Relaxed surfaces of Zr3N4 (C2/m)

Miller indices refer to the conventional cell with roughly a = 10.6 Å, b = 3.2 Å, c = 5.5 Å, beta = 100.0°. A slab's termination, or an adsorbate's site, needn't be the most stable one. Unless it was free, the lattice is the bulk crystal's, which may come from another functional.

A (101) slab (20 N and 15 Zr atoms), relaxed in r2SCAN:
35
Lattice="3.2431 0 0 0 13.4309 0 0 0 24.1492" pbc="T T F"
Zr 0 0.113 7.682
N 1.622 1.375 7.715
N 1.622 5.898 7.694
N 1.622 8.86 7.743
N 1.622 11.862 7.79
Zr 0 7.158 7.903
Zr 0 10.288 7.972
Zr 1.622 5.121 9.579
Zr 1.622 1.91 9.728
N 0 0.224 9.808
N 0 3.404 9.863
N 0 6.483 9.887
N 0 10.668 9.981
Zr 1.622 12.079 10.226
N 1.622 2.09 11.972
N 1.622 5.142 11.995
Zr 0 9.927 11.992
Zr 0 6.715 12.075
Zr 0 3.504 12.157
N 1.622 8.289 12.154
N 1.622 11.341 12.177
Zr 1.622 1.352 13.923
N 0 2.763 14.168
N 0 6.948 14.262
N 0 10.026 14.286
N 0 13.207 14.341
Zr 1.622 11.521 14.421
Zr 1.622 8.31 14.57
Zr 0 3.143 16.177
Zr 0 6.273 16.246
N 1.622 1.569 16.359
N 1.622 4.57 16.406
N 1.622 12.056 16.434
N 1.622 7.533 16.455
Zr 0 13.317 16.467
